Relaxed structures from a DFT study of these cases:
- Si on Ga's site with added H near the interface of amorphous HfO2 on amorphous InGaZnO4
- Si on Ga's site near the interface of amorphous HfO2 on amorphous InGaZnO4

They can include metastable forms and reference structures, such as a clean host or a free molecule. Learned potentials proposed many of the starting structures, and made any amorphous part.

A periodic cell (Ga19HHf40In20O160SiZn20, charge +2), relaxed in HSE06:
261
Lattice="11 0 0 0 11 0 0 0 26.3517" pbc="T T T"
O 7.831 1.056 0.068
O 6.013 8.414 0.101
In 1.683 9.338 0.26
O 4.357 5.725 0.408
O 5.17 0.08 0.476
Ga 0.827 4.339 0.749
O 3.402 8.297 0.661
In 9.47 2.146 0.9
O 10.348 5.606 0.892
Zn 5.215 2.015 0.993
O 0.175 7.975 1.148
Zn 6.973 7.489 1.546
O 7.642 9.772 1.523
O 7.165 5.416 1.674
In 4.847 9.557 1.814
In 1.882 1.046 1.935
In 9.688 9.521 1.895
O 0.739 10.296 1.898
O 0.809 2.869 2.042
O 1.834 5.398 1.974
Zn 7.24 0.556 2.114
In 3.619 6.623 2.144
O 3.655 2.159 2.227
Ga 8.975 5.506 2.255
O 8.755 7.437 2.328
O 6.595 2.391 2.355
Ga 0.651 6.788 2.495
O 9.247 3.67 2.642
O 9.215 0.903 2.71
O 5.349 7.729 2.739
Zn 6.165 4.179 2.848
O 3.233 10.458 2.811
Zn 2.933 3.799 2.88
O 2.005 7.823 3.155
O 4.521 4.938 3.462
O 5.879 10.799 3.488
Ga 1.716 9.619 3.601
Zn 4.277 0.935 3.707
O 10.476 5.935 3.658
Zn 8.173 2.424 3.802
In 0.108 3.851 3.824
O 10.25 9.269 3.955
O 1.238 0.555 4.137
O 7.737 5.885 4.495
In 9.116 7.57 4.546
In 10.201 0.334 4.619
O 2.017 4.033 4.587
In 5.859 7.018 4.619
Ga 6.843 10.285 4.94
O 6.819 3.172 5.015
O 3.799 6.891 5.054
O 7.244 8.534 5.063
O 10.25 2.58 5.201
O 8.211 0.521 5.342
O 3.809 1.628 5.436
In 3.662 4.86 5.521
O 2.189 9.437 5.467
Ga 7.329 4.702 5.862
In 2.068 0.588 6.104
Zn 5.49 2.123 6.083
Ga 3.131 8.058 6.245
O 5.725 5.532 6.275
O 9.887 7.5 6.531
O 0.001 10.636 6.512
O 6.059 10.995 6.497
Zn 0.464 8.715 6.724
Ga 10.655 2.992 6.95
O 4.786 8.486 7.046
Ga 7.777 0.898 7.163
O 8.471 4.679 7.305
O 0.114 4.711 7.385
O 1.852 7.401 7.375
O 3.337 4.473 7.518
O 1.044 1.865 7.624
Ga 9.766 6.011 7.568
Ga 4.89 10.201 7.625
O 6.524 2.228 7.721
Zn 5.743 6.889 7.676
O 9.259 2.039 7.785
O 3.159 10.768 7.784
Zn 1.764 5.563 8.006
O 8.451 10.527 8.252
In 10.481 0.304 8.405
O 7.503 6.875 8.547
O 0.774 9.515 8.912
In 7.929 3.401 8.963
In 8.123 8.709 9.029
Zn 2.058 2.214 9.199
Ga 4.235 4.517 9.181
O 4.67 6.368 9.216
O 10.413 6.61 9.282
Ga 2.49 10.057 9.36
O 5.446 10.672 9.372
Zn 5.532 1.661 9.489
O 3.922 2.723 9.613
O 6.182 4.323 10.005
O 2.472 5.398 9.991
O 3.814 8.882 10.022
Ga 0.17 8.199 10.062
O 7.313 1.836 10.213
O 10.313 0.82 10.353
O 6.504 8.562 10.409
O 2.375 0.48 10.459
O 9.283 3.89 10.525
In 6.434 6.372 10.542
Ga 3.295 7.062 10.492
O 9.52 8.855 10.574
Si 5.239 9.557 10.581
Ga 9.755 5.637 10.73
O 1.42 2.805 10.97
O 1.634 7.872 11.112
In 8.527 0.634 11.258
Ga 1.743 4.514 11.533
O 8.298 6.396 11.528
Zn 0.763 0.485 11.587
In 3.298 2.029 11.77
Zn 6.612 3.14 11.811
O 4.639 6.8 11.787
O 5.279 1.662 11.912
O 0.135 5.343 11.906
H 5.382 0.697 12.102
O 5.184 10.084 12.08
O 3.417 4.14 12.277
In 9.966 3.246 12.493
In 8.879 8.368 12.547
O 0.422 9.866 12.608
O 8.077 2.13 12.817
O 8.312 10.42 12.857
Ga 4.402 5.481 13.004
O 10.849 1.484 13.126
O 6.16 4.609 13.123
Ga 1.22 8.292 13.073
O 10.551 7.473 13.435
O 2.714 0.927 13.491
O 1.055 3.838 13.607
Zn 7.77 5.84 13.643
O 2.171 6.742 13.592
O 7.293 7.686 13.61
Zn 5.982 9.051 13.599
O 9.374 4.644 13.948
Zn 10.334 10.694 13.918
Hf 0.369 5.703 14.169
Hf 7.51 0.969 14.502
Hf 1.367 2.056 14.515
Zn 3.286 10.317 14.495
O 4.374 5.636 14.847
O 4.469 8.623 14.798
O 1.831 8.94 14.943
O 5.749 2.167 14.98
O 6.428 10.407 15.094
Hf 5.765 4.204 15.246
O 9.073 10.956 15.332
O 0.707 0.35 15.643
Hf 3.113 7.229 15.568
O 8.382 2.379 15.73
O 7.323 5.28 15.765
O 2.749 2.661 15.88
O 10.974 2.826 15.869
O 1.672 5.673 15.896
O 10.209 6.002 15.852
Hf 9.242 4.24 16.123
O 4.024 10.831 16.241
Hf 9.964 1.212 16.62
Hf 4.508 1.693 16.606
Hf 5.531 9.292 16.636
Hf 0.963 9.655 16.838
O 5.146 3.802 17.041
O 7.194 8.129 17.055
O 4.439 7.66 17.212
O 10.484 8.219 17.158
O 2.014 7.864 17.262
Hf 1.747 3.453 17.52
Hf 0.454 6.415 17.454
O 10.853 4.343 17.633
O 10.344 10.612 17.846
O 8.395 4.653 17.913
Hf 7.022 6.118 17.909
O 5.788 1.41 18.075
Hf 8.826 8.848 18.181
O 2.174 10.318 18.244
O 9.265 2.007 18.337
O 3.391 2.389 18.357
O 0.95 2.039 18.62
O 2.034 5.226 18.599
O 5.094 9.787 18.631
O 7.846 10.537 18.592
Hf 3.357 8.558 18.979
Hf 5.226 3.287 19.147
O 5.81 5.279 19.143
O 8.139 7.181 19.178
Hf 9.835 3.767 19.33
O 10.524 6.116 19.35
Hf 9.544 0.443 19.706
Hf 2.474 0.89 19.669
Hf 6.189 0.211 19.796
O 1.504 7.87 19.772
O 9.83 9.12 19.981
O 6.794 2.586 20.2
O 4.492 1.306 20.394
Hf 1.305 5.845 20.401
O 8.566 4.756 20.489
O 4.123 7.516 20.529
O 0.459 0.233 20.612
O 2.932 9.98 20.574
O 9.653 2.221 20.802
O 4.224 3.94 20.785
O 0.379 4.069 20.754
Hf 9.185 6.628 20.937
O 7.987 0.208 20.986
Hf 0.635 9.192 21.099
O 2.227 2.066 21.359
O 5.907 9.884 21.481
Hf 4.499 5.802 21.695
Hf 7.476 3.602 21.778
O 0.035 7.052 21.788
Hf 0.341 2.256 21.899
O 7.889 7.826 21.872
O 6.414 5.309 22.138
O 2.42 5.964 22.052
Hf 4.07 9.29 22.247
Hf 4.077 2.376 22.303
Hf 7.834 9.776 22.417
O 1.986 8.735 22.598
O 10.022 9.579 22.589
O 3.964 0.258 22.84
O 8.823 5.542 22.849
O 6.088 2.497 22.912
O 4.959 7.426 23.069
O 4.045 4.325 23.219
O 8.639 2.884 23.295
O 0.559 0.823 23.473
Hf 7.185 6.728 23.542
Hf 1.435 7.022 23.499
O 0.335 3.392 23.561
O 8.452 0.084 24.047
O 7.17 8.75 24.113
O 3.206 2.137 24.295
Hf 9.629 4.4 24.381
Hf 10.343 10.426 24.409
O 3.893 9.301 24.497
O 6.066 0.323 24.566
Hf 7.238 2.014 24.599
O 0.003 6.034 24.591
O 2.875 6.389 24.727
O 5.822 5.853 24.831
Hf 4.075 0.268 24.872
O 0.566 8.634 24.922
Hf 1.152 2.065 25.025
Hf 3.93 4.363 25.187
O 8.431 6.356 25.242
Hf 4.521 7.456 25.293
O 8.178 3.608 25.639
O 5.501 3.085 25.736
Hf 7.234 10.036 25.786
O 10.748 0.794 25.946
Hf 10.095 7.266 25.894
O 9.254 9.231 25.901
O 10.687 3.324 25.974
O 2.198 3.703 26.016
O 2.343 0.401 26.139
Zn 6.794 4.864 26.216

A periodic cell (Ga20Hf40In20O160Zn20), relaxed in r2SCAN:
260
Lattice="11 0 0 0 11 0 0 0 26.3517" pbc="T T T"
O 7.838 1.06 0.039
O 6.022 8.384 0.101
In 1.693 9.318 0.257
O 5.169 0.061 0.45
O 4.358 5.708 0.414
Ga 0.793 4.352 0.719
O 3.419 8.278 0.669
In 9.461 2.159 0.933
O 10.283 5.577 0.855
Zn 5.218 2.008 0.981
O 0.179 7.952 1.134
O 7.581 9.801 1.536
Zn 6.956 7.481 1.581
O 7.138 5.412 1.718
In 4.867 9.566 1.845
In 1.85 1.05 1.925
O 1.81 5.404 1.936
In 9.663 9.564 1.899
O 0.727 10.291 1.864
O 0.73 2.859 1.988
Zn 7.237 0.579 2.156
O 3.637 2.165 2.177
In 3.639 6.614 2.193
O 6.618 2.399 2.287
Ga 8.955 5.51 2.257
O 8.753 7.463 2.302
Ga 0.655 6.798 2.501
O 9.235 0.848 2.69
O 9.195 3.655 2.671
Zn 2.917 3.798 2.838
O 5.365 7.745 2.783
O 3.218 10.473 2.788
Zn 6.188 4.149 2.962
O 2 7.837 3.148
O 4.479 4.912 3.42
O 5.852 10.848 3.516
O 10.445 5.938 3.621
Ga 1.688 9.634 3.606
Zn 4.246 0.963 3.695
In 0.079 3.853 3.807
Zn 8.186 2.393 3.913
O 10.312 9.289 3.947
O 1.231 0.591 4.104
O 1.986 4.053 4.528
O 7.693 5.961 4.566
In 9.134 7.597 4.553
In 10.195 0.352 4.662
In 5.858 7.16 4.752
O 6.708 3.266 4.887
O 3.767 6.924 4.988
O 7.302 8.653 5.014
Ga 6.849 10.394 4.986
O 10.236 2.603 5.204
O 8.179 0.685 5.331
O 3.774 1.737 5.381
O 2.261 9.486 5.43
In 3.645 4.879 5.471
Ga 7.246 4.706 5.882
In 2.089 0.619 6.098
Zn 5.43 2.146 6.117
Ga 3.163 8.09 6.233
O 5.644 5.546 6.314
O 6.033 0.046 6.539
O 9.982 7.503 6.464
O 0.07 10.676 6.503
Zn 0.452 8.753 6.775
Ga 10.664 3.076 6.959
O 4.89 8.417 6.983
Ga 7.736 0.962 7.303
O 8.344 4.709 7.33
O 3.091 4.581 7.423
O 10.909 4.825 7.403
O 1.892 7.509 7.408
O 1.075 1.929 7.614
O 6.519 2.394 7.63
Ga 9.453 6.211 7.654
Ga 4.943 10.12 7.692
O 3.202 10.74 7.74
O 9.304 2.074 7.753
Zn 5.854 6.824 7.8
Zn 1.525 5.685 7.914
O 8.547 10.416 7.996
O 7.724 7.068 8.338
In 10.467 0.345 8.406
O 0.721 9.541 8.902
In 7.993 3.399 9.006
Ga 3.962 4.54 9.05
Zn 2.13 2.119 9.193
In 7.883 8.918 9.195
O 4.797 6.183 9.297
O 10.432 6.676 9.311
Ga 2.477 10.002 9.284
O 5.622 10.541 9.357
O 3.988 2.759 9.464
Zn 5.622 1.588 9.608
O 7.565 1.447 9.695
O 3.707 8.74 9.823
O 2.392 5.402 9.951
Ga 0.107 8.278 10.106
O 6.558 4.272 10.275
O 2.491 0.418 10.42
O 10.379 0.834 10.388
O 9.493 3.853 10.453
Ga 3.223 7.053 10.452
O 9.475 8.982 10.619
Ga 9.831 5.628 10.725
O 6.587 8.393 10.743
In 6.368 6.244 10.911
Ga 5.1 9.515 10.865
O 1.55 2.696 10.997
In 8.524 0.616 11.231
O 1.564 7.854 11.165
Ga 1.762 4.42 11.533
Zn 0.874 0.543 11.576
O 5.492 1.621 11.62
O 8.415 6.362 11.626
In 3.526 1.979 11.753
O 4.494 6.838 11.841
O 0.188 5.304 11.939
Zn 6.506 3.217 11.953
O 3.477 4.164 12.247
In 9.95 3.223 12.444
In 8.901 8.357 12.549
O 0.497 9.904 12.611
O 4.753 9.854 12.596
O 8.068 2.151 12.719
O 8.255 10.439 12.873
O 10.86 1.501 13.145
Ga 3.938 5.685 13.14
Ga 1.297 8.309 13.081
O 6.208 4.746 13.162
O 2.768 0.98 13.449
O 10.643 7.48 13.472
O 1.159 3.85 13.636
O 2.278 6.668 13.59
Zn 7.853 5.818 13.695
Zn 6.059 8.932 13.688
O 7.436 7.676 13.774
Zn 10.353 10.689 13.872
O 9.441 4.597 13.973
Hf 0.366 5.676 14.182
Zn 3.574 10.286 14.204
Hf 7.504 0.925 14.428
Hf 1.416 2.046 14.476
O 5.738 2.164 14.899
O 4.317 5.591 14.944
O 1.962 8.898 14.909
O 4.631 8.445 14.985
Hf 5.774 4.215 15.168
O 6.479 10.403 15.175
O 9.099 10.938 15.28
O 0.731 0.341 15.616
O 8.395 2.356 15.662
Hf 3.161 7.231 15.693
O 7.335 5.264 15.776
O 2.773 2.666 15.873
O 0.017 2.821 15.893
O 1.653 5.68 15.915
O 10.177 5.989 15.864
Hf 9.235 4.208 16.139
O 4.032 10.812 16.111
Hf 4.519 1.669 16.54
Hf 9.976 1.193 16.569
Hf 5.555 9.287 16.671
Hf 1.005 9.67 16.79
O 5.213 3.788 17.023
O 7.196 8.095 17.047
O 10.496 8.235 17.111
O 2.007 7.874 17.301
Hf 0.429 6.421 17.449
O 4.448 7.615 17.369
Hf 1.73 3.443 17.496
O 10.837 4.346 17.645
O 10.368 10.612 17.823
O 8.361 4.62 17.931
Hf 6.979 6.089 17.899
O 5.778 1.378 18.041
Hf 8.832 8.817 18.16
O 2.192 10.339 18.217
O 9.26 1.998 18.295
O 3.389 2.377 18.331
O 0.942 2.048 18.639
O 2.033 5.213 18.599
O 7.843 10.505 18.561
O 5.07 9.808 18.659
Hf 3.352 8.561 19.003
Hf 5.213 3.271 19.11
O 5.781 5.28 19.189
O 8.118 7.155 19.162
Hf 9.812 3.755 19.321
O 10.513 6.134 19.343
Hf 9.547 0.436 19.665
Hf 2.473 0.895 19.655
Hf 6.188 0.217 19.783
O 1.51 7.863 19.797
O 9.833 9.077 19.962
O 6.794 2.565 20.162
O 4.488 1.304 20.382
Hf 1.296 5.831 20.396
O 8.56 4.755 20.494
O 0.437 0.222 20.595
O 4.139 7.557 20.57
O 2.901 9.994 20.59
O 9.627 2.211 20.784
O 4.203 3.922 20.765
O 0.358 4.066 20.751
Hf 9.175 6.636 20.935
O 7.997 0.192 20.957
Hf 0.631 9.192 21.107
O 2.209 2.061 21.353
O 5.896 9.899 21.486
Hf 4.51 5.787 21.657
Hf 7.468 3.575 21.756
O 0.026 7.039 21.797
Hf 0.32 2.253 21.89
O 7.862 7.83 21.854
O 2.427 5.963 22.037
O 6.413 5.284 22.134
Hf 4.065 9.275 22.25
Hf 4.063 2.373 22.295
Hf 7.824 9.78 22.412
O 1.982 8.727 22.609
O 10.016 9.565 22.58
O 3.944 0.254 22.832
O 8.824 5.564 22.846
O 6.077 2.477 22.881
O 4.967 7.408 23.072
O 4.046 4.327 23.205
O 8.635 2.884 23.285
O 0.547 0.815 23.454
O 0.327 3.398 23.541
Hf 7.167 6.728 23.543
Hf 1.425 7.009 23.499
O 8.45 0.089 24.024
O 7.161 8.755 24.11
O 3.196 2.146 24.28
Hf 9.603 4.415 24.383
Hf 10.33 10.423 24.411
O 6.058 0.325 24.545
O 3.894 9.292 24.5
Hf 7.23 2.021 24.599
O 10.994 6.029 24.602
O 2.867 6.377 24.726
O 5.814 5.829 24.832
Hf 4.064 0.269 24.866
O 0.547 8.627 24.91
Hf 1.134 2.06 25.014
Hf 3.919 4.352 25.178
O 8.406 6.373 25.233
Hf 4.521 7.439 25.309
O 8.135 3.642 25.626
O 5.485 3.059 25.706
Hf 7.205 10.043 25.794
O 10.741 0.789 25.934
O 10.657 3.316 25.941
Hf 10.072 7.271 25.901
O 9.233 9.248 25.92
O 2.175 3.707 25.997
O 2.334 0.403 26.111
Zn 6.741 4.862 26.268

A periodic cell (Ga19HHf40In20O160SiZn20), relaxed in r2SCAN:
261
Lattice="11 0 0 0 11 0 0 0 26.3517" pbc="T T T"
O 7.879 1.053 0.06
O 6.044 8.411 0.119
In 1.726 9.323 0.225
O 4.373 5.716 0.449
O 5.183 0.097 0.459
Ga 0.875 4.345 0.72
O 3.428 8.266 0.677
In 9.541 2.167 0.886
O 10.39 5.611 0.888
Zn 5.231 2.033 1
O 0.207 7.974 1.12
O 7.636 9.781 1.535
Zn 6.972 7.507 1.603
O 7.18 5.436 1.689
In 4.834 9.566 1.804
O 0.741 10.302 1.844
In 1.882 1.048 1.892
In 9.697 9.564 1.854
Zn 7.272 0.614 2.036
O 0.752 2.846 1.984
O 1.839 5.364 2.003
O 3.655 2.154 2.196
Ga 8.996 5.52 2.218
In 3.636 6.596 2.225
O 8.781 7.457 2.312
O 6.627 2.434 2.357
Ga 0.644 6.773 2.468
O 9.261 0.869 2.641
O 9.227 3.675 2.629
O 5.351 7.752 2.799
O 3.197 10.447 2.826
Zn 2.941 3.77 2.901
Zn 6.192 4.219 2.893
O 1.976 7.828 3.134
O 5.84 10.87 3.34
O 4.508 4.854 3.473
O 10.454 5.937 3.646
Ga 1.608 9.62 3.561
Zn 4.223 0.934 3.708
Zn 8.155 2.46 3.836
In 0.095 3.852 3.787
O 10.327 9.293 3.924
O 1.221 0.628 4.088
In 9.117 7.601 4.52
In 10.194 0.378 4.583
O 1.98 3.98 4.595
O 7.647 5.996 4.561
In 5.771 7.183 4.77
Ga 6.854 10.38 4.76
O 3.644 6.763 4.922
O 6.786 3.272 5.034
O 7.288 8.657 4.973
O 8.176 0.669 5.203
O 10.159 2.646 5.181
O 3.722 1.749 5.386
O 2.061 9.431 5.419
In 3.643 4.76 5.564
Ga 7.251 4.811 5.91
Zn 5.446 2.154 6.006
In 2.013 0.624 6.077
Ga 2.958 7.971 6.069
O 5.93 0.11 6.19
O 5.613 5.584 6.341
O 9.899 7.511 6.488
O 10.972 10.737 6.49
O 4.739 8.421 6.635
Zn 0.373 8.794 6.775
Ga 10.587 3.057 6.928
Ga 7.73 0.936 7.054
Ga 4.868 10.12 7.319
O 0.055 4.761 7.421
O 8.312 4.879 7.424
O 1.817 7.425 7.389
O 0.971 1.934 7.564
O 3.256 4.475 7.602
Ga 9.741 6.086 7.594
O 6.455 2.199 7.68
Zn 5.504 6.952 7.737
O 3.142 10.684 7.686
O 9.164 2.156 7.768
O 8.49 10.555 8.004
Zn 1.72 5.608 8.091
In 10.399 0.384 8.433
O 7.139 7.267 8.712
O 0.589 9.503 8.831
O 5.824 10.39 8.811
In 7.737 3.409 8.934
Zn 1.98 2.331 9.104
In 7.528 9.199 9.216
Ga 2.372 10 9.241
Zn 5.447 1.282 9.314
Ga 4.17 4.512 9.283
O 4.45 6.469 9.278
O 10.247 6.641 9.341
O 3.922 2.615 9.519
O 6.045 4.472 9.963
O 2.372 5.369 10.109
Ga 10.874 8.313 10.075
O 3.676 8.964 10.101
O 2.025 0.474 10.212
O 6.999 1.914 10.333
O 10.013 0.921 10.387
In 6.298 6.561 10.547
O 8.902 3.94 10.629
Ga 3.118 7.096 10.573
O 9.214 8.993 10.57
Ga 9.587 5.651 10.779
O 1.325 2.763 10.89
O 4.777 0.311 11.011
O 1.415 7.915 11.048
O 6.226 8.9 11.008
Si 4.782 9.701 11.153
In 8.24 0.637 11.364
Zn 0.573 0.567 11.518
In 3.333 1.808 11.462
O 8.149 6.459 11.584
Zn 6.787 3.345 11.73
Ga 1.694 4.381 11.65
O 10.966 5.154 11.889
O 4.553 6.721 11.897
O 3.525 3.899 12.051
In 9.864 3.195 12.478
O 0.237 9.898 12.521
In 8.682 8.422 12.586
O 4.215 9.356 12.653
O 7.969 2.15 12.878
Ga 4.444 5.178 12.902
Ga 1.085 8.331 12.996
O 8.177 10.447 13.005
O 6.186 4.52 13.143
O 10.854 1.53 13.16
O 2.79 1.084 13.289
O 10.423 7.428 13.317
O 2.047 6.669 13.401
H 5.668 0.435 13.525
Zn 5.475 8.13 13.453
O 1.216 3.884 13.572
Zn 7.761 5.777 13.707
O 7.221 7.618 13.779
Zn 10.238 10.731 13.907
O 9.397 4.603 13.978
Zn 4.142 10.803 14.024
Hf 0.257 5.691 14.125
Hf 1.495 2.06 14.469
Hf 7.343 0.933 14.64
O 4.25 5.519 14.711
O 1.704 8.733 14.81
O 5.672 2.308 15.22
Hf 2.975 7.167 15.272
O 4.728 8.227 15.269
O 8.975 10.896 15.363
O 0.693 0.319 15.5
Hf 5.668 4.275 15.453
O 8.438 2.38 15.696
O 7.354 5.226 15.656
O 1.664 5.654 15.822
O 2.89 2.62 15.867
O 0.12 2.8 15.899
O 10.215 6.019 15.887
O 3.522 10.761 15.896
O 6.217 10.87 15.953
Hf 9.18 4.269 16.186
Hf 9.999 1.176 16.54
Hf 4.54 1.295 16.617
Hf 1.288 9.719 16.669
Hf 5.819 9.045 16.785
O 7.501 8.062 16.939
O 10.798 8.27 17.147
O 2.415 7.861 17.154
O 5.396 4.353 17.384
Hf 0.591 6.415 17.43
Hf 1.757 3.367 17.47
O 10.875 4.346 17.636
O 10.472 10.621 17.808
O 5.069 7.422 17.921
O 8.299 4.647 17.953
O 5.883 1.52 18.12
Hf 9.034 8.777 18.144
Hf 6.734 6.134 18.175
O 9.335 2.01 18.277
O 3.482 2.314 18.286
O 2.321 10.327 18.252
O 2.1 5.162 18.547
O 5.106 9.943 18.546
O 7.97 10.424 18.592
O 1.032 1.997 18.657
Hf 3.529 8.527 19.007
Hf 5.226 3.255 19.193
O 8.11 7.213 19.211
Hf 9.816 3.81 19.297
O 10.584 6.137 19.308
Hf 9.657 0.458 19.622
Hf 2.55 0.857 19.677
O 5.833 5.338 19.738
O 1.653 7.802 19.691
Hf 6.31 0.271 19.77
O 9.974 8.918 19.983
O 6.843 2.558 20.217
O 4.554 1.293 20.399
Hf 1.38 5.786 20.366
O 8.623 4.813 20.531
O 0.502 0.181 20.589
O 2.965 9.949 20.599
O 9.688 2.233 20.748
O 0.42 4.056 20.722
O 4.251 7.629 20.665
O 4.143 3.856 20.803
O 8.114 0.193 20.94
Hf 9.259 6.72 20.904
Hf 0.777 9.142 21.047
O 2.261 2.01 21.386
O 5.982 9.932 21.464
Hf 4.664 5.748 21.598
Hf 7.552 3.589 21.77
O 0.156 7.029 21.756
Hf 0.373 2.261 21.867
O 7.907 7.836 21.877
O 2.544 5.948 21.984
Hf 4.12 2.348 22.322
O 6.497 5.227 22.305
Hf 4.168 9.233 22.251
Hf 7.892 9.792 22.397
O 2.075 8.699 22.603
O 10.075 9.56 22.57
O 4.017 0.232 22.84
O 6.159 2.45 22.898
O 8.937 5.62 22.865
O 5.075 7.401 23.1
O 4.14 4.303 23.22
O 8.728 2.887 23.27
O 0.6 0.826 23.444
Hf 1.527 6.97 23.448
O 0.411 3.412 23.52
Hf 7.246 6.732 23.572
O 8.512 0.121 24.016
O 7.248 8.77 24.125
O 3.258 2.128 24.3
Hf 9.69 4.425 24.352
Hf 10.396 10.427 24.369
O 3.949 9.273 24.518
O 6.119 0.309 24.56
Hf 7.311 1.994 24.574
O 0.09 6.029 24.596
O 2.943 6.345 24.71
Hf 4.121 0.248 24.865
O 5.886 5.851 24.898
O 0.608 8.636 24.881
Hf 1.199 2.072 24.993
Hf 3.996 4.354 25.183
O 8.487 6.359 25.268
Hf 4.569 7.423 25.321
O 8.234 3.609 25.618
O 5.565 3.076 25.74
Hf 7.264 10.026 25.788
O 10.793 0.816 25.919
O 10.744 3.351 25.925
Hf 10.154 7.284 25.862
O 9.299 9.259 25.904
O 2.258 3.69 26.016
O 2.376 0.388 26.111
Zn 6.837 4.821 26.247
